Relaxed surfaces of GaVO4 (Cmcm)

Miller indices refer to the conventional cell with roughly a = 5.6 Å, b = 8.2 Å, c = 6.0 Å. A slab's termination, or an adsorbate's site, needn't be the most stable one. Unless it was free, the lattice is the bulk crystal's, which may come from another functional.

A (110) slab with H added as an adsorbate (4 Ga, 1 H, 16 O and 4 V atoms), relaxed in r2SCAN+U with the first 7 atoms held:
25
Lattice="4.9569 0 0 0 6.0173 0 0 0 26.0462" pbc="T T F"
O 2.587 4.513 6.205
V 2.369 4.513 7.761
O 1.432 3.121 8.249
O 1.432 5.905 8.249
O 4.035 4.513 8.622
Ga 0.103 3.15 9.504
Ga 0.102 5.876 9.504
O 0.828 1.505 10.35
O 3.391 0.216 10.49
O 3.39 2.81 10.486
O 0.691 4.505 10.76
V 2.515 1.517 11.001
V 0.717 4.522 12.545
O 2.523 1.526 12.832
O 4.902 5.908 13.101
O 4.819 3.241 13.231
O 2.428 4.543 13.189
Ga 3.229 0.125 13.939
Ga 3.143 2.919 14.028
O 4.107 1.488 15.059
O 1.783 0.077 15.346
O 1.811 2.96 15.364
V 0.803 1.613 15.836
H 1.679 5.226 15.767
O 0.602 1.617 17.394

A (110) slab with H added as an adsorbate (4 Ga, 1 H, 16 O and 4 V atoms, net moment 1 μB), relaxed in r2SCAN+U with the first 7 atoms held:
25
Lattice="4.9569 0 0 0 6.0173 0 0 0 26.0462" pbc="T T F"
O 2.587 4.513 6.205
V 2.369 4.513 7.761
O 1.432 3.121 8.249
O 1.432 5.905 8.249
O 4.035 4.513 8.622
Ga 0.103 3.15 9.504
Ga 0.102 5.876 9.504
O 0.808 1.503 10.346
O 3.365 0.211 10.491
O 3.362 2.801 10.479
O 0.672 4.514 10.751
V 2.497 1.508 10.991
V 0.648 4.559 12.571
O 2.487 1.527 12.82
O 4.803 3.134 13.111
O 4.8 5.908 13.249
O 2.381 4.579 13.294
Ga 3.144 2.96 13.908
Ga 3.134 0.157 13.991
O 4.124 1.596 15.115
O 1.76 0.258 15.336
O 1.757 2.889 15.277
V 0.819 1.588 15.748
O 0.646 1.619 17.515
H 1.459 1.545 18.027

A (110) slab with H added as an adsorbate (4 Ga, 1 H, 16 O and 4 V atoms, net moment 1 μB), relaxed in r2SCAN+U with the first 7 atoms held:
25
Lattice="4.9569 0 0 0 6.0173 0 0 0 26.0462" pbc="T T F"
O 2.587 4.513 6.205
V 2.369 4.513 7.761
O 1.432 3.121 8.249
O 1.432 5.905 8.249
O 4.035 4.513 8.622
Ga 0.103 3.15 9.504
Ga 0.102 5.876 9.504
O 0.808 1.501 10.346
O 3.363 0.207 10.493
O 3.364 2.797 10.476
O 0.672 4.514 10.751
V 2.497 1.506 10.992
V 0.651 4.558 12.57
O 2.488 1.526 12.82
O 4.807 3.132 13.109
O 4.801 5.909 13.244
O 2.386 4.574 13.294
Ga 3.15 2.956 13.91
Ga 3.136 0.153 13.99
O 4.126 1.595 15.111
O 1.763 0.254 15.334
O 1.76 2.888 15.279
V 0.821 1.586 15.747
O 0.643 1.623 17.514
H 1.457 1.66 18.029

A (110) slab (4 Ga, 16 O and 4 V atoms), relaxed in r2SCAN+U with the first 7 atoms held:
24
Lattice="4.9569 0 0 0 6.0173 0 0 0 26.0462" pbc="T T F"
O 2.587 4.513 6.205
V 2.369 4.513 7.761
O 1.432 3.121 8.249
O 1.432 5.905 8.249
O 4.035 4.513 8.622
Ga 0.103 3.15 9.504
Ga 0.102 5.876 9.504
O 0.814 1.504 10.33
O 3.381 0.205 10.46
O 3.382 2.806 10.467
O 0.687 4.515 10.788
V 2.51 1.505 10.969
V 0.635 4.512 12.574
O 2.457 1.503 12.754
O 4.72 3.211 13.075
O 4.721 5.812 13.086
O 2.331 4.514 13.21
Ga 3.042 0.143 14.039
Ga 3.041 2.868 14.036
O 4.064 1.508 14.922
O 1.711 0.115 15.291
O 1.71 2.899 15.289
V 0.774 1.507 15.779
O 0.56 1.507 17.335
